Relaxed surfaces of AcPd2Pb (Pmma)

Miller indices refer to the conventional cell with roughly a = 5.9 Å, b = 4.5 Å, c = 7.5 Å. A slab's termination, or an adsorbate's site, needn't be the most stable one. Unless it was free, the lattice is the bulk crystal's, which may come from another functional.

A (001) slab (4 Ac, 4 Pb and 8 Pd atoms), relaxed in r2SCAN:
16
Lattice="4.4315 0 0 0 5.9424 0 0 0 28.6651" pbc="T T F"
Pb 2.216 1.486 7.948
Ac 0 4.457 8.723
Pd 0 1.486 9.593
Pd 2.216 2.98 10.594
Pd 2.216 5.934 10.594
Pd 0 4.457 11.688
Ac 0 1.486 12.517
Pb 2.216 4.457 13.273
Pb 2.216 1.486 15.392
Ac 0 4.457 16.149
Pd 0 1.486 16.977
Pd 2.216 0.009 18.071
Pd 2.216 2.963 18.071
Pd 0 4.457 19.072
Ac 0 1.486 19.942
Pb 2.216 4.457 20.717
